Relaxed surfaces of ScS16Ta24As16 (Pm)

Miller indices refer to the conventional cell with roughly a = 11.7 Å, b = 6.7 Å, c = 13.8 Å, beta = 106.4°. A slab's termination, or an adsorbate's site, needn't be the most stable one. Unless it was free, the lattice is the bulk crystal's, which may come from another functional.

A (110) slab (32 As, 32 S, 2 Sc and 48 Ta atoms), relaxed in r2SCAN with the first 48 atoms held:
114
Lattice="13.4768 0 0 -3.3476 13.5075 0 0 0 26.006" pbc="T T F"
As -1.677 9.335 10.847
As 8.429 9.325 10.845
As 1.7 9.335 10.852
As 5.066 9.322 10.85
S -1.699 12.598 11.325
S 1.72 12.595 11.335
S 5.076 12.586 11.323
S 8.42 12.591 11.312
Ta 0.008 7.502 11.565
Ta 3.378 7.49 11.564
Ta 6.753 7.494 11.551
Ta 10.118 7.498 11.566
Ta 1.697 3.801 12.002
Ta 5.06 3.8 12.012
Ta 10.094 10.928 12.048
Ta 8.355 3.776 12.062
Ta 11.876 3.764 12.051
Ta 0.009 10.921 12.075
Ta 3.405 10.93 12.077
Ta 6.75 10.934 12.068
S 6.716 2.122 12.735
S 10.108 2.188 12.727
S 0.037 2.145 12.772
S 3.38 2.128 12.781
As 3.378 5.445 13.243
As 10.124 5.444 13.225
As 0.024 5.463 13.245
As 6.734 5.489 13.232
As 0.02 8.906 13.74
As 3.384 8.905 13.735
As 6.743 8.895 13.729
As 10.116 8.917 13.735
S 0.02 12.165 14.211
S 3.389 12.168 14.215
S 6.741 12.174 14.202
S 10.109 12.185 14.185
Ta -1.677 7.084 14.453
Ta 1.705 7.073 14.458
Ta 5.055 7.073 14.463
Ta 8.442 7.081 14.458
Ta 6.754 3.379 14.807
Ta 0.002 3.381 14.909
Ta 3.408 3.368 14.915
Ta 10.085 3.383 14.881
Ta -1.662 10.507 14.94
Ta 5.07 10.518 14.949
Ta 8.412 10.507 14.935
Ta 1.702 10.519 14.954
As -0.337 6.005 7.177
As 2.178 5.528 7.269
As 6.597 6.14 7.339
As 10.118 6.223 7.341
As 3.364 9.369 7.828
As 10.112 9.586 7.819
As -0.004 9.669 7.819
As 6.814 9.676 7.807
S 3.359 12.717 8.258
S 10.156 12.843 8.324
S 6.746 12.801 8.43
S 0.02 12.898 8.396
Ta -1.675 7.849 8.73
Ta 1.535 7.773 8.715
Ta 8.452 7.793 8.692
Ta 5.249 7.894 8.695
Ta 0.168 4.438 9.162
Ta 10.227 4.514 9.245
Ta 1.707 11.244 9.158
Ta -1.692 11.27 9.175
Ta 5.03 11.34 9.162
Ta 8.526 11.367 9.158
Ta 3.208 4.357 9.309
Ta 6.721 4.537 9.314
S 5.041 2.701 9.648
S 8.448 2.835 9.568
S 11.849 2.766 9.642
S 1.64 2.549 9.749
As 4.959 5.906 10.409
Sc 3.376 0.731 10.483
As 1.672 5.922 10.524
As 8.472 5.891 10.485
As 11.888 5.871 10.49
S 8.442 1.549 15.411
S 1.735 1.613 15.481
S 11.768 1.632 15.478
S 5.059 1.65 15.535
As 1.719 4.87 16.222
Sc -3.286 13.381 16.382
As 8.377 4.695 16.533
As 5.069 5.149 16.541
As 11.792 5.086 16.471
As -1.698 8.489 16.608
As 5.061 8.483 16.591
Ta 0.269 6.881 16.925
Ta 7.091 6.905 16.854
Ta 9.784 6.855 16.878
Ta 3.044 6.958 16.873
S 1.711 11.908 17.152
S 8.326 11.905 17.157
Ta 9.768 9.939 17.333
Ta 0.297 9.978 17.312
S -1.73 11.565 17.31
Ta 6.957 9.963 17.427
Ta 3.182 10.057 17.432
S 5.083 11.618 17.369
Ta 8.46 2.463 17.549
Ta 4.949 2.84 17.527
Ta 11.978 2.774 17.517
Ta 1.577 2.737 17.573
S 0.037 1.214 18.561
As 8.416 8.187 18.706
As 1.696 8.267 18.666
S 6.627 1.849 18.853
S 10.23 2.452 19.091
S 3.267 3.033 19.186

A (10-1) slab (32 As, 32 S, 2 Sc and 48 Ta atoms), relaxed in r2SCAN with the first 86 atoms held:
114
Lattice="6.7366 0 0 0 15.4813 0 0 0 37.8603" pbc="T T F"
As 1.683 7.697 11.694
As 5.054 7.697 11.694
Ta 0 9.668 11.713
Ta 3.368 9.66 11.723
S 0 3.38 12.537
S 3.368 3.384 12.534
Ta 1.68 5.187 12.481
Ta 5.056 5.187 12.481
S 0 15.103 12.58
S 3.368 15.052 12.64
Ta 1.673 13.258 12.68
Ta 5.064 13.258 12.68
As 1.692 10.716 13.455
As 5.044 10.716 13.455
As 0 6.24 14.21
As 3.368 6.227 14.206
Ta 1.698 8.195 14.23
Ta 5.038 8.195 14.23
S 1.7 1.907 15.044
S 5.037 1.907 15.044
Ta 0 3.742 14.982
Ta 3.368 3.739 14.979
Sc 0 0.002 15.087
Ta 0 11.786 15.199
Ta 3.368 11.779 15.236
S 1.707 13.601 15.153
S 5.03 13.601 15.153
As 0 9.218 15.937
As 3.368 9.251 15.992
As 1.684 4.746 16.722
As 5.053 4.746 16.722
Ta 3.368 6.716 16.75
Ta 0 6.712 16.757
Ta 1.698 2.253 17.529
Ta 5.039 2.253 17.529
S 0 0.412 17.608
S 3.368 0.434 17.598
S 0 12.167 17.636
Ta 1.601 10.349 17.695
Ta 5.135 10.349 17.695
S 3.368 12.078 17.673
As 1.695 7.777 18.495
As 5.041 7.777 18.495
As 0 3.269 19.25
As 3.368 3.278 19.259
Ta 1.684 5.244 19.265
Ta 5.053 5.244 19.265
Ta 3.368 0.769 20.043
Ta 0 0.762 20.065
S 1.71 10.634 20.132
S 5.027 10.634 20.132
S 1.687 14.44 20.118
S 5.05 14.44 20.118
Ta 0 8.863 20.21
Ta 3.368 8.825 20.331
As 0 6.301 20.996
As 3.368 6.279 21.018
As 1.683 1.811 21.774
As 5.054 1.811 21.774
Ta 0 3.782 21.792
Ta 3.368 3.774 21.802
S 0 12.975 22.617
S 3.368 12.979 22.613
Ta 1.68 14.782 22.561
Ta 5.056 14.782 22.561
S 0 9.217 22.659
S 3.368 9.166 22.72
Ta 1.673 7.372 22.759
Ta 5.064 7.372 22.759
As 1.692 4.829 23.535
As 5.044 4.829 23.535
As 3.368 0.341 24.286
As 0 0.354 24.29
Ta 1.698 2.309 24.309
Ta 5.038 2.309 24.309
S 1.7 11.502 25.124
S 5.037 11.502 25.124
Ta 0 13.337 25.062
Ta 3.368 13.334 25.058
S 1.707 7.715 25.233
S 5.03 7.715 25.233
Sc 0 9.597 25.167
Ta 0 5.9 25.279
Ta 3.368 5.893 25.316
As 0 3.331 26.016
As 3.368 3.365 26.071
S 3.368 6.495 7.323
S 0 6.203 7.403
As 0 10.097 7.432
Ta 1.495 8.002 7.891
Ta 5.242 8.002 7.891
As 3.368 9.129 9.239
Ta 1.411 10.759 9.529
Ta 5.326 10.759 9.529
Ta 0 6.636 9.938
S 1.679 4.803 10.034
S 5.057 4.803 10.034
Ta 3.368 6.574 9.984
As 3.368 12.17 10.695
As 0 12.445 10.819
Ta 0 0.79 26.787
Ta 3.368 0.789 26.784
As 1.687 14.302 26.917
As 5.05 14.302 26.917
S 0 6.263 27.718
S 3.368 6.256 27.744
Ta 1.678 4.44 27.778
Ta 5.058 4.44 27.778
As 1.685 1.682 28.639
As 5.052 1.682 28.639
Ta 0 3.201 29.801
Ta 3.368 3.205 29.803
S 1.682 4.83 30.373
S 5.054 4.83 30.373

A (21-1) slab (48 As, 48 S, 3 Sc and 72 Ta atoms), relaxed in r2SCAN with the first 62 atoms held:
171
Lattice="15.461 0 0 -6.6725 15.5091 0 0 0 28.01" pbc="T T F"
Ta 0.688 6.209 11.792
Ta 8.095 6.389 11.834
Ta 5.086 13.949 11.778
Ta -2.945 14.22 11.854
As 10.638 7.141 11.984
As -0.4 14.881 11.978
Ta 8.76 0.159 12.17
Ta -2.305 7.9 12.159
S 15.032 0.969 12.347
S 3.335 1.053 12.339
S 3.979 8.729 12.313
S 7.744 8.806 12.33
As 12.184 2.593 12.708
As 1.13 10.345 12.701
Ta -0.779 3.352 12.896
Ta 3.621 11.145 12.856
Ta 6.607 3.536 12.951
Ta -4.488 11.267 12.992
As 9.159 4.3 13.088
As -1.912 12.056 13.085
Ta 11.682 5.075 13.258
Ta 0.621 12.819 13.265
S 2.501 5.898 13.443
S -4.759 13.677 13.419
S 6.907 13.665 13.424
S 6.255 5.925 13.457
As -0.347 7.512 13.808
As 4.052 15.275 13.797
Ta 5.122 0.702 13.938
Ta 13.23 0.539 13.975
Ta 2.144 8.287 13.967
Sc 5.873 8.381 13.989
Ta 9.553 8.47 14.011
As 7.684 1.476 14.198
As -3.356 9.213 14.197
Ta 10.215 2.236 14.343
Ta -0.837 9.995 14.352
S 1.041 3.067 14.542
S 5.46 10.843 14.525
S 4.833 3.071 14.583
S 9.204 10.846 14.579
As -1.81 4.686 14.898
As 2.597 12.439 14.893
Ta 5.093 13.239 15.046
Ta 0.699 5.458 15.071
Ta 8.095 5.646 15.114
Ta -2.965 13.423 15.088
As 10.633 6.405 15.29
As -0.435 14.164 15.291
Ta -2.313 7.161 15.459
Ta 2.091 14.919 15.45
S 15.047 0.246 15.619
S 3.403 0.295 15.645
S 3.976 7.974 15.648
S 7.742 8.048 15.679
As 12.182 1.868 15.988
As 1.132 9.603 15.996
Ta -0.767 2.628 16.162
Ta 6.662 2.9 16.238
Ta 3.624 10.398 16.176
Ta -4.431 10.578 16.218
As 9.208 3.561 16.361
As 7.896 2.758 7.028
As -2.335 9.92 7.016
S -5.208 12.362 7.696
Ta 5.548 2.399 7.901
S 1.076 4.518 7.864
S 4.871 4.672 7.884
S 5.467 12.251 7.855
As -1.854 5.858 8.119
Ta -0.174 9.462 8.146
Ta 10.028 3.233 8.172
Ta 10.825 10.138 8.211
As 2.469 14.009 8.182
As 10.61 7.53 8.442
As 6.283 0.031 8.491
S 8.277 9.808 8.597
Ta 0.512 6.75 8.685
Ta 4.977 14.285 8.699
S 3.329 1.778 8.847
Ta 8.719 1.007 8.95
S -0.454 1.716 9.024
Ta 8.167 7.53 9.028
Ta -2.325 8.21 9.001
S 3.925 9.564 8.952
Ta -2.809 14.892 9.136
As 12.212 3.242 9.328
As 1.152 11.201 9.337
Sc 2.883 4.263 9.536
Ta 3.709 11.848 9.635
As -1.905 12.6 9.585
Ta -0.733 4.008 9.65
Ta 6.606 4.18 9.654
As 9.103 5.057 9.656
Ta 11.678 5.706 10.012
Ta -4.538 12.228 9.976
Ta 0.58 13.626 9.961
S 6.254 6.63 10.132
S 2.534 6.702 10.103
S 6.921 14.426 10.096
S -4.88 14.635 10.211
As 10.743 0.494 10.507
As -0.291 8.26 10.583
Ta 2.198 9.139 10.623
Ta 13.302 1.3 10.707
Ta 5.155 1.412 10.701
Ta 9.587 9.154 10.749
As -3.38 9.974 10.668
As 7.682 2.203 10.985
Ta -0.818 10.712 11.042
Ta 10.194 2.983 11.074
S 1.079 3.77 11.301
S 4.796 3.844 11.291
S 5.463 11.566 11.272
S 9.12 11.571 11.389
As -1.803 5.403 11.624
As 2.563 13.19 11.602
As -1.874 11.341 16.334
Ta 11.686 4.35 16.604
Ta 0.633 12.107 16.598
S 2.515 5.164 16.717
S 6.313 5.253 16.736
S 6.93 12.932 16.66
S -4.767 13.011 16.7
As -0.349 6.828 17.079
As 4.075 14.578 17.071
Ta 2.172 7.552 17.306
Ta 9.518 7.69 17.304
Ta 6.596 15.362 17.294
Ta -1.536 15.481 17.29
As 7.689 0.749 17.545
As -3.37 8.446 17.472
Ta 10.224 1.539 17.698
Ta -0.893 9.314 17.729
S 1.149 2.38 17.763
S 5.51 10.107 17.791
S 4.782 2.329 17.893
S 9.19 10.062 17.9
As -1.722 4.036 18.241
As 2.693 11.755 18.24
Ta -2.923 12.69 18.343
Ta 0.754 4.815 18.367
Ta 8.129 4.938 18.367
Ta 5.131 12.537 18.359
Sc 8.759 12.506 18.369
Ta -2.265 6.44 18.747
Ta 2.14 14.203 18.685
As 10.668 5.814 18.784
As -0.378 13.56 18.755
Ta 14.654 1.809 18.953
S 7.865 7.269 18.994
Ta 3.544 9.479 18.99
S -3.198 14.996 18.989
S 4.044 7.145 19.083
S 8.436 14.95 19.111
Ta 6.731 2.689 19.246
Ta -4.121 10.269 19.161
Ta 11.465 3.491 19.308
Ta 0.443 11.247 19.289
As 12.184 1.052 19.459
As 1.084 8.788 19.476
As 9.157 2.733 19.955
S 6.293 4.695 20.141
As -1.85 10.563 20.053
S 6.986 11.951 20.114
S -4.825 12.33 20.06
Ta 1.992 6.433 20.177
Ta 6.276 14.19 20.16
S 2.185 4.173 20.33
As -0.551 6.503 20.506
As 3.837 13.894 20.534

A (110) slab (32 As, 32 S, 2 Sc and 48 Ta atoms), relaxed in r2SCAN with the first 38 atoms held:
114
Lattice="13.4768 0 0 -3.3476 13.5075 0 0 0 26.5963" pbc="T T F"
S 0.013 1.294 11.199
As 6.757 4.609 11.643
As 3.367 4.654 11.65
As 0.01 4.61 11.66
As 10.134 4.628 11.663
As 3.376 8.06 12.147
As 0.017 8.07 12.153
As 6.748 8.083 12.153
As 10.129 8.071 12.158
S 0.022 11.333 12.632
S 3.374 11.34 12.62
S 10.129 11.33 12.629
S 6.742 11.35 12.603
Ta 1.688 6.239 12.881
Ta 5.074 6.246 12.876
Ta 8.433 6.25 12.87
Ta 11.815 6.238 12.876
Ta 3.387 2.544 13.225
Ta 0.04 2.533 13.333
Ta 6.717 2.548 13.299
Ta 10.111 2.546 13.327
Ta -1.666 9.684 13.372
Ta 1.702 9.683 13.367
Ta 5.044 9.673 13.353
Ta 8.448 9.672 13.358
S 8.395 0.885 14.037
S 11.828 0.882 14.048
S 1.732 0.922 14.087
S 5.031 0.93 14.077
As 1.709 4.179 14.544
As 5.062 4.189 14.549
As 8.424 4.205 14.534
As 11.812 4.195 14.534
Sc 6.756 12.675 14.786
As -1.668 7.653 15.043
As 1.694 7.656 15.038
As 5.065 7.666 15.04
As 8.442 7.666 15.045
As 5.042 5.751 8.003
S 11.849 1.743 8.116
S 1.823 1.733 8.173
S 5.074 1.799 8.238
S 8.189 1.84 8.22
Ta 0.168 3.461 8.241
Ta 9.959 3.36 8.256
Ta 3.593 3.633 8.43
Ta 6.487 3.726 8.605
As 11.786 5.183 8.634
As 1.723 5.341 8.667
As 8.462 5.307 8.695
As -1.656 8.525 9.146
As 5.059 8.612 9.12
As 1.699 8.433 9.183
As 8.436 8.517 9.16
Sc 10.146 13.357 9.235
S -1.645 11.711 9.669
S 1.691 11.673 9.69
S 8.435 11.725 9.655
S 5.067 11.712 9.756
Ta 3.467 6.736 9.947
Ta 6.692 6.773 9.95
Ta -0.023 6.698 10.027
Ta 10.147 6.747 10.022
Ta 1.716 2.941 10.524
Ta 11.792 2.982 10.452
Ta 0.069 10.109 10.513
Ta 6.706 10.114 10.494
Ta 10.126 10.108 10.509
Ta 3.371 10.159 10.503
Ta 8.478 2.879 10.596
Ta 5.064 2.683 10.712
S 3.287 1.14 11.242
S 10.18 1.257 11.212
S 6.826 1.145 11.272
S -1.662 10.947 15.509
S 1.69 10.948 15.505
S 5.037 10.946 15.524
S 8.468 10.943 15.528
Ta 0.022 5.78 15.719
Ta 6.744 5.792 15.722
Ta 3.385 5.789 15.819
Ta 10.118 5.765 15.829
Ta 1.544 2.04 16.237
Ta 5.205 2.031 16.238
Ta 8.414 2.141 16.16
Ta 11.84 2.14 16.165
Ta 0.015 9.318 16.221
Ta 6.751 9.278 16.25
Ta 3.352 9.285 16.289
Ta 10.152 9.278 16.289
S 10.12 0.502 16.914
S 3.377 0.601 16.882
S -0.052 0.574 17.084
S 6.814 0.581 17.073
As 3.375 3.551 17.546
As 10.127 3.544 17.617
As 6.755 3.9 17.645
As 0.01 3.903 17.657
As 0.014 7.207 17.836
As 6.754 7.197 17.853
Ta 1.976 5.597 18.22
Ta 4.781 5.589 18.209
Ta 8.726 5.594 18.227
Ta 11.527 5.603 18.232
S 3.374 10.605 18.474
S 10.133 10.606 18.472
Ta 1.888 8.747 18.691
Ta 4.859 8.739 18.677
Ta 8.648 8.74 18.682
Ta -1.857 8.752 18.7
S 6.754 10.338 18.67
S 0.015 10.362 18.666
As 3.381 6.987 19.926
As 10.126 6.998 19.942

A (010) slab (32 As, 32 S, 2 Sc and 48 Ta atoms), relaxed in r2SCAN with the first 57 atoms held:
114
Lattice="11.6723 0 0 -3.8652 13.3686 0 0 0 26.7147" pbc="T T F"
Sc 11.666 0.001 10.818
S 3.866 1.58 10.818
S 9.692 1.594 10.818
Ta 1.955 3.138 10.818
Ta 7.756 3.135 10.818
As 3.887 4.984 10.818
As 9.727 4.951 10.818
Ta 0.012 6.725 10.818
Ta 5.859 6.734 10.818
As -1.925 8.45 10.818
As 3.898 8.426 10.818
Ta 0.044 10.204 10.818
Ta 5.824 10.194 10.818
S -1.902 11.745 10.818
S 3.895 11.739 10.818
Ta 4.835 3.12 12.419
S 1 1.593 12.525
S 6.795 1.644 12.528
Ta 10.709 3.137 12.491
As 0.989 4.942 12.511
As 6.823 4.938 12.514
Ta 2.929 6.727 12.517
Ta 8.765 6.737 12.502
As 0.99 8.436 12.501
As 6.82 8.449 12.502
Ta -2.898 10.194 12.516
Ta 2.935 10.206 12.499
S 0.999 11.734 12.505
S 6.803 11.747 12.518
S 3.944 1.638 14.187
S 9.771 1.608 14.187
Ta 1.991 3.125 14.187
Ta 7.88 3.107 14.187
As 3.917 4.927 14.187
As 9.756 4.959 14.187
Ta 0.025 6.727 14.187
Ta 5.85 6.734 14.187
As -1.921 8.438 14.187
As 3.9 8.439 14.187
Ta 0.021 10.208 14.187
Ta 5.822 10.198 14.187
S -1.921 11.731 14.187
S 3.89 11.738 14.187
S 1 1.593 15.848
S 6.795 1.644 15.845
Ta 10.709 3.137 15.882
As 0.989 4.942 15.863
As 6.823 4.938 15.86
Ta 2.929 6.727 15.857
Ta 8.765 6.737 15.871
As 0.99 8.436 15.872
As 6.82 8.449 15.871
Ta -2.898 10.194 15.857
Ta 2.935 10.206 15.874
S 0.999 11.734 15.868
S 6.803 11.747 15.855
Ta 4.835 3.12 15.954
As 9.594 4.924 7.104
As 3.845 4.968 7.069
As 3.714 8.434 7.104
As -2.116 8.456 7.117
S 9.945 1.544 7.237
S 4.025 1.528 7.358
S -1.965 11.834 7.368
S 3.855 11.832 7.38
Ta 8.234 2.898 7.797
Ta 2.428 3.055 7.813
Ta -0.352 10.291 7.817
Ta 5.428 10.253 7.808
Ta -0.477 6.693 7.866
Ta 5.433 6.727 7.888
As 6.857 4.893 9.025
As 1.034 8.44 9.049
S 0.931 1.586 9.08
S 6.741 1.566 9.121
Ta 10.631 3.15 9.106
As 0.972 4.915 9.086
Ta 2.971 6.689 9.077
Ta 8.797 6.718 9.12
As 6.877 8.48 9.066
Ta -2.837 10.217 9.106
Ta 2.971 10.222 9.137
S 1.036 11.758 9.126
S 6.848 11.764 9.089
Ta 4.823 3.135 9.157
S -1.865 11.778 17.548
S 3.804 1.569 17.619
S 9.671 1.578 17.588
Ta 7.699 3.1 17.57
Ta 1.896 3.166 17.56
As 3.907 4.938 17.638
As 9.675 4.955 17.581
Ta 0.098 6.641 17.628
Ta 5.887 6.711 17.569
As -1.806 8.413 17.639
As 3.954 8.458 17.608
Ta 0.1 10.243 17.574
Ta 5.88 10.207 17.572
S 3.957 11.765 17.555
Sc 7.804 13.34 17.59
Ta -0.569 3.196 18.814
Ta 8.279 6.774 18.842
Ta 8.446 10.168 18.796
Ta 5.278 2.987 18.902
Ta 2.52 6.747 18.856
Ta 2.583 10.29 18.866
S 1.013 1.522 19.341
S 0.965 11.834 19.314
S 6.81 11.824 19.336
S 6.936 1.513 19.354
As 6.726 4.947 19.587
As 0.819 8.459 19.59
As 6.599 8.497 19.599
As 0.978 4.948 19.693
